Relaxed crystal structures

Rb2LiTbCl6 (Fm-3m), relaxed in r2SCAN+rVV10:
{"group": "Fm-3m", "cell": {"a": 10.268}, "sites": [["Rb", "8c", 0.25, 0.25, 0.25], ["Li", "4a", 0, 0, 0], ["Tb", "4b", 0.5, 0.5, 0.5], ["Cl", "24e", 0.245, 0, 0]]}

Cs2LiTbCl6 (Fm-3m), relaxed in r2SCAN+rVV10:
{"group": "Fm-3m", "cell": {"a": 10.401}, "sites": [["Cs", "8c", 0.25, 0.25, 0.25], ["Li", "4a", 0, 0, 0], ["Tb", "4b", 0.5, 0.5, 0.5], ["Cl", "24e", 0.2468, 0, 0]]}
